Relaxed structures: I41/amd HfSiO4(110) on Pmc21 AlGaN2(100) [wurtzite (11-20)]

2 cells of HfSiO4(110) on 2 of AlGaN2(100), with [1-1-1] along [010]; the film is strained by +5.0% and −4.7% in the plane and −0.4% along its normal. The learned potential PET-MAD placed the film on the substrate, for up to three pairs of terminations. DFT then relaxed up to 6 Å on each side of the interface, with the rest of the substrate held and the rest of the film rigid, and the same atoms of each slab alone.

The interface (24 Al, 24 Ga, 16 Hf, 48 N, 64 O and 16 Si atoms), relaxed in r2SCAN+rVV10:
192
Lattice="0 5.4351 0 -10.1755 0 0 0 0 50.4" pbc="T T F"
N -9.56 0.947 6.725
N -4.472 0.947 6.725
N -7.017 4.485 6.725
N -1.93 4.485 6.725
Ga -7.752 0.736 6.905
Ga -2.664 0.736 6.905
Ga -5.208 4.695 6.905
Ga -0.12 4.695 6.905
Al -10.172 1.836 8.233
Al -5.084 1.836 8.233
Al -7.631 3.597 8.232
Al -2.543 3.597 8.232
N -6.972 1.845 8.258
N -1.884 1.845 8.258
N -9.519 3.588 8.259
N -4.431 3.588 8.259
N -9.597 0.953 9.835
N -4.509 0.953 9.835
N -7.054 4.481 9.834
N -1.966 4.481 9.834
Ga -7.635 0.906 9.858
Ga -2.547 0.906 9.858
Ga -5.092 4.528 9.859
Ga -0.004 4.528 9.859
N -6.981 1.85 11.408
Al -5.09 1.818 11.409
N -1.894 1.85 11.408
Al -0.002 1.818 11.409
N -9.526 3.585 11.408
Al -7.634 3.617 11.409
N -4.438 3.585 11.408
Al -2.546 3.617 11.409
N -9.595 0.944 12.977
Ga -7.634 0.915 12.977
N -4.507 0.944 12.977
Ga -2.546 0.915 12.977
N -7.051 4.491 12.977
Ga -5.09 4.52 12.977
N -1.963 4.491 12.977
Ga -0.002 4.52 12.977
Al -5.088 1.816 14.548
Al 0 1.816 14.548
N -6.976 1.854 14.548
N -1.889 1.854 14.548
N -9.52 3.581 14.548
Al -7.632 3.619 14.548
N -4.433 3.581 14.548
Al -2.544 3.619 14.548
N -9.595 0.944 16.119
Ga -7.634 0.915 16.119
N -4.507 0.944 16.119
Ga -2.546 0.915 16.119
N -7.051 4.491 16.119
Ga -5.09 4.52 16.119
N -1.963 4.491 16.119
Ga -0.002 4.52 16.119
Al -5.088 1.816 17.689
Al 0 1.816 17.689
N -6.976 1.854 17.689
N -1.889 1.854 17.689
N -9.52 3.581 17.689
Al -7.632 3.619 17.689
N -4.433 3.581 17.689
Al -2.544 3.619 17.689
N -4.491 0.944 19.239
N -7.054 4.505 19.246
Ga -5.092 4.532 19.237
N -9.599 0.935 19.258
Ga -7.632 0.922 19.262
Ga -2.542 0.914 19.279
Ga -10.165 4.508 19.277
N -1.945 4.489 19.27
Al -10.166 1.792 20.828
Al -5.079 1.835 20.796
N -6.972 1.864 20.812
Al -7.622 3.627 20.812
N -4.425 3.598 20.765
Al -2.548 3.611 20.822
N -1.89 1.833 20.922
N -9.52 3.562 20.864
N -4.512 0.932 22.337
N -9.563 0.883 22.368
Ga -7.577 0.953 22.445
N -7.054 4.535 22.362
Ga -5.092 4.533 22.367
N -1.892 4.48 22.432
Ga -2.605 0.841 22.47
Ga -10.122 4.478 22.488
Al -2.637 3.424 23.739
N -4.364 3.517 23.724
Al -10.072 1.817 23.828
Al -7.652 3.594 23.838
Al -5.156 1.89 23.889
N -6.996 1.91 23.97
N -9.514 3.518 24.083
N -1.78 1.843 24.216
O -4.301 1.059 25.147
O -7.611 4.329 25.499
O -9.902 1.226 25.557
Si -1.348 1.523 25.893
O -4.973 3.858 26.233
Hf -9.054 2.969 26.408
Si -6.452 4.215 26.611
Hf -4.108 0.167 26.747
O -2.006 0.332 26.779
O -1.09 2.842 26.887
O -6.275 0.196 27.371
O -7.146 3.081 27.514
O -9.618 4.389 27.83
O -8.739 1.492 27.954
O -4.497 1.667 28.089
O -3.38 4.158 28.143
Hf -1.421 4.167 28.722
Si -9.141 0.194 28.778
Hf -6.608 1.566 28.837
Si -3.984 2.905 28.948
O -0.366 0.374 29.595
O -2.579 2.585 29.702
O -5.368 3.188 29.737
O -7.804 5.361 29.666
O -0.273 3.096 30.188
O -5.416 0.42 30.281
O -7.729 2.638 30.293
O -2.634 5.346 30.28
Si -4.026 0.163 31.085
Si -9.113 2.881 31.085
Hf -1.483 1.523 31.153
Hf -6.571 4.24 31.153
O -3.575 1.413 31.988
O -9.568 1.636 31.991
O -8.662 4.13 31.988
O -4.48 4.353 31.991
O -1.03 0.054 32.593
O -7.025 0.278 32.588
O -6.118 2.771 32.593
O -1.938 2.996 32.588
Hf -9.113 0.166 33.427
Hf -4.025 2.883 33.427
Si -6.569 1.522 33.495
Si -1.482 4.24 33.495
O -5.204 1.312 34.342
O -7.932 1.731 34.346
O -0.116 4.029 34.342
O -2.845 4.448 34.346
O -0.116 1.313 34.856
O -2.845 1.73 34.853
O -5.204 4.03 34.856
O -7.932 4.447 34.853
Si -1.482 1.522 35.703
Si -6.569 4.239 35.703
Hf -4.027 0.164 35.77
Hf -9.114 2.882 35.77
O -6.119 0.054 36.605
O -1.936 0.277 36.609
O -1.031 2.772 36.605
O -7.024 2.994 36.609
O -8.662 1.413 37.211
O -4.481 1.637 37.206
O -3.574 4.13 37.211
O -9.569 4.354 37.206
Hf -6.569 1.525 38.045
Hf -1.481 4.242 38.045
Si -9.113 0.163 38.113
Si -4.026 2.881 38.113
O -0.302 0.395 38.955
O -2.659 2.648 38.952
O -5.39 3.113 38.955
O -7.747 5.365 38.952
O -5.395 0.399 39.484
O -7.742 2.646 39.487
O -0.307 3.117 39.484
O -2.654 5.364 39.487
Si -4.026 0.163 40.302
Si -9.113 2.881 40.302
Hf -1.483 1.524 40.42
Hf -6.57 4.242 40.42
O -3.58 1.426 41.198
O -9.563 1.623 41.202
O -8.668 4.144 41.198
O -4.476 4.34 41.202
O -1.166 0.113 41.927
O -6.889 0.222 41.921
O -6.254 2.83 41.927
O -1.801 2.939 41.921
Hf -9.111 0.165 42.557
Hf -4.024 2.882 42.557
Si -6.57 1.524 42.893
Si -1.482 4.242 42.893
O -8 1.44 43.671
O -5.136 1.601 43.666
O -2.912 4.157 43.671
O -0.048 4.319 43.666

The strained slab of I41/amd HfSiO4(110) alone (16 Hf, 64 O and 16 Si atoms), relaxed in r2SCAN+rVV10:
96
Lattice="0 5.4351 0 -10.1755 0 0 0 0 32" pbc="T T F"
O -2.903 1.492 6.944
O -0.029 1.622 6.946
O -7.991 4.209 6.944
O -5.117 4.34 6.946
Si -1.466 1.557 7.712
Si -6.554 4.275 7.712
Hf -4.01 0.199 8.041
Hf -9.098 2.917 8.041
O -6.233 0.146 8.675
O -1.788 0.253 8.677
O -1.145 2.863 8.675
O -6.876 2.97 8.677
O -8.647 1.462 9.406
O -4.462 1.655 9.404
O -3.56 4.179 9.406
O -9.55 4.373 9.404
Hf -6.554 1.557 10.184
Hf -1.466 4.275 10.184
Si -9.098 0.199 10.299
Si -4.01 2.916 10.299
O -0.293 0.436 11.115
O -2.639 2.676 11.113
O -5.381 3.154 11.116
O -7.726 5.394 11.113
O -5.377 0.429 11.645
O -7.729 2.683 11.648
O -0.289 3.147 11.645
O -2.641 5.401 11.648
Si -4.009 0.198 12.487
Si -9.097 2.916 12.487
Hf -1.467 1.558 12.554
Hf -6.554 4.276 12.554
O -3.559 1.448 13.389
O -9.552 1.671 13.393
O -8.646 4.165 13.389
O -4.464 4.388 13.393
O -1.014 0.089 13.995
O -7.009 0.313 13.99
O -6.102 2.807 13.995
O -1.921 3.031 13.99
Hf -9.097 0.201 14.829
Hf -4.009 2.919 14.829
Si -6.553 1.557 14.897
Si -1.466 4.275 14.897
O -5.188 1.347 15.744
O -7.916 1.766 15.747
O -0.1 4.065 15.744
O -2.829 4.483 15.747
O -0.1 1.348 16.258
O -2.829 1.765 16.254
O -5.188 4.065 16.258
O -7.916 4.482 16.254
Si -1.466 1.557 17.105
Si -6.553 4.275 17.105
Hf -4.011 0.199 17.172
Hf -9.098 2.917 17.172
O -6.103 0.089 18.007
O -1.92 0.312 18.011
O -1.015 2.807 18.007
O -7.008 3.03 18.011
O -8.646 1.448 18.612
O -4.465 1.672 18.607
O -3.558 4.165 18.612
O -9.553 4.39 18.607
Hf -6.553 1.56 19.447
Hf -1.465 4.277 19.447
Si -9.097 0.199 19.515
Si -4.009 2.916 19.515
O -0.286 0.431 20.357
O -2.643 2.683 20.353
O -5.374 3.148 20.357
O -7.731 5.401 20.353
O -5.379 0.434 20.886
O -7.726 2.681 20.888
O -0.291 3.152 20.886
O -2.638 5.399 20.888
Si -4.009 0.198 21.703
Si -9.097 2.916 21.703
Hf -1.467 1.559 21.822
Hf -6.554 4.277 21.822
O -3.564 1.461 22.6
O -9.547 1.658 22.603
O -8.651 4.179 22.6
O -4.459 4.375 22.603
O -1.15 0.148 23.328
O -6.873 0.257 23.323
O -6.237 2.865 23.328
O -1.785 2.975 23.323
Hf -9.095 0.2 23.959
Hf -4.008 2.918 23.959
Si -6.554 1.559 24.294
Si -1.466 4.277 24.294
O -7.984 1.475 25.073
O -5.12 1.637 25.067
O -2.896 4.192 25.073
O -0.032 4.354 25.067

The interface (24 Al, 24 Ga, 16 Hf, 48 N, 64 O and 16 Si atoms), relaxed in r2SCAN+rVV10:
192
Lattice="0 5.4351 0 -10.1755 0 0 0 0 51.2" pbc="T T F"
N -6.941 1.844 6.861
N -1.853 1.844 6.861
N -9.486 3.591 6.862
N -4.398 3.591 6.862
Al -5.182 1.993 7.073
Al -0.094 1.993 7.073
Al -7.726 3.441 7.076
Al -2.639 3.441 7.076
N -9.578 0.937 8.429
Ga -7.622 0.9 8.378
N -4.49 0.937 8.429
Ga -2.534 0.9 8.378
Ga -10.166 4.534 8.379
N -7.035 4.497 8.431
Ga -5.078 4.534 8.379
N -1.947 4.497 8.431
Al -10.173 1.819 10.02
N -6.981 1.841 9.995
Al -5.085 1.819 10.02
N -1.893 1.841 9.995
N -9.526 3.593 9.995
Al -7.63 3.615 10.021
N -4.438 3.593 9.995
Al -2.542 3.615 10.021
N -9.587 0.94 11.573
Ga -7.629 0.913 11.569
N -4.5 0.94 11.573
Ga -2.541 0.913 11.569
Ga -10.172 4.521 11.569
N -7.043 4.494 11.573
Ga -5.084 4.521 11.569
N -1.956 4.494 11.573
Al -5.088 1.816 13.138
Al 0 1.816 13.138
N -6.976 1.854 13.138
N -1.889 1.854 13.138
N -9.52 3.581 13.138
Al -7.632 3.619 13.138
N -4.433 3.581 13.138
Al -2.544 3.619 13.138
N -9.595 0.944 14.709
Ga -7.634 0.915 14.709
N -4.507 0.944 14.709
Ga -2.546 0.915 14.709
N -7.051 4.491 14.709
Ga -5.09 4.52 14.709
N -1.963 4.491 14.709
Ga -0.002 4.52 14.709
Al -5.088 1.816 16.28
Al 0 1.816 16.28
N -6.976 1.854 16.28
N -1.889 1.854 16.28
N -9.52 3.581 16.28
Al -7.632 3.619 16.28
N -4.433 3.581 16.28
Al -2.544 3.619 16.28
N -9.595 0.944 17.85
Ga -7.634 0.915 17.85
N -4.507 0.944 17.85
Ga -2.546 0.915 17.85
N -7.051 4.491 17.85
Ga -5.09 4.52 17.85
N -1.963 4.491 17.85
Ga -0.002 4.52 17.85
Al -10.171 1.817 19.41
N -6.976 1.839 19.434
Al -5.087 1.814 19.437
N -1.889 1.861 19.412
N -9.51 3.578 19.404
Al -7.617 3.613 19.433
N -4.442 3.59 19.439
Al -2.553 3.623 19.416
Ga -10.172 4.519 20.942
N -9.592 0.936 20.958
Ga -7.63 0.897 21.007
Ga -2.544 0.922 20.962
N -4.499 0.957 21.02
N -7.043 4.471 21.018
Ga -5.089 4.527 21.024
N -1.962 4.5 20.97
N -1.875 1.899 22.546
N -9.491 3.545 22.514
Al -10.155 1.809 22.558
N -6.95 1.819 22.602
Al -5.079 1.832 22.634
Al -7.604 3.58 22.628
N -4.428 3.6 22.631
Al -2.549 3.642 22.574
Ga -0.082 4.677 23.809
Ga -2.676 0.829 23.89
Ga -7.662 0.734 24.035
N -9.496 0.884 23.992
N -1.898 4.6 24.018
Ga -5.178 4.615 24.124
N -4.494 0.954 24.186
N -7.035 4.411 24.186
O -7.498 1.42 26.027
O -4.931 3.883 26.025
O -0.267 1.471 26.415
O -2.129 3.774 26.535
Si -8.911 1.353 26.903
Si -3.63 3.971 27.018
Hf -6.28 2.69 27.131
Hf -1.191 5.38 27.326
O -9.143 5.394 27.78
O -3.409 5.41 27.801
O -8.42 2.57 27.902
O -4.191 2.825 28.034
O -5.869 1.216 28.501
O -6.711 4.143 28.497
O -1.675 1.393 28.711
O -0.689 3.962 28.73
Hf -3.747 1.323 29.397
Hf -8.801 4.019 29.372
Si -6.281 5.396 29.418
Si -1.181 2.67 29.555
O -7.643 0.182 30.262
O -9.967 2.409 30.333
O -4.917 5.157 30.256
O -2.561 2.922 30.352
O -7.628 2.902 30.832
O -2.57 0.184 30.87
O -4.909 2.43 30.853
O -9.976 5.152 30.874
Si -6.273 2.67 31.689
Si -1.186 5.388 31.689
Hf -8.818 1.312 31.757
Hf -3.731 4.03 31.757
O -0.735 1.202 32.592
O -6.728 1.425 32.596
O -5.823 3.92 32.592
O -1.64 4.143 32.596
O -4.186 0.067 33.192
O -3.278 2.561 33.197
O -9.273 2.785 33.192
O -8.366 5.278 33.197
Hf -1.185 2.673 34.031
Hf -6.273 5.39 34.031
Si -3.73 1.311 34.099
Si -8.817 4.029 34.099
O -2.364 1.101 34.946
O -5.093 1.52 34.95
O -7.452 3.819 34.946
O -0.005 4.237 34.95
O -7.452 1.102 35.46
O -0.005 1.519 35.457
O -2.364 3.819 35.46
O -5.093 4.236 35.457
Si -8.817 1.311 36.307
Si -3.729 4.029 36.307
Hf -6.275 2.671 36.374
Hf -1.187 5.388 36.374
O -9.272 0.066 37.213
O -8.367 2.561 37.209
O -4.184 2.784 37.213
O -3.279 5.278 37.209
O -5.822 1.202 37.815
O -1.642 1.426 37.81
O -0.734 3.919 37.815
O -6.729 4.144 37.81
Hf -3.729 1.314 38.649
Hf -8.817 4.031 38.649
Si -1.186 2.67 38.717
Si -6.273 5.388 38.717
O -7.638 0.185 39.559
O -9.995 2.437 39.556
O -2.55 2.902 39.559
O -4.907 5.155 39.556
O -2.555 0.188 40.089
O -4.902 2.435 40.091
O -7.643 2.906 40.089
O -9.99 5.153 40.091
Si -6.273 2.67 40.906
Si -1.186 5.388 40.906
Hf -8.818 1.313 41.024
Hf -3.731 4.031 41.024
O -0.74 1.215 41.802
O -6.723 1.412 41.806
O -5.828 3.933 41.802
O -1.636 4.129 41.806
O -4.049 0.011 42.525
O -3.414 2.619 42.531
O -9.137 2.729 42.525
O -8.502 5.337 42.531
Hf -1.184 2.672 43.161
Hf -6.272 5.389 43.161
Si -3.73 1.313 43.497
Si -8.818 4.031 43.497
O -5.16 1.229 44.275
O -2.296 1.391 44.27
O -0.072 3.947 44.275
O -7.384 4.108 44.27
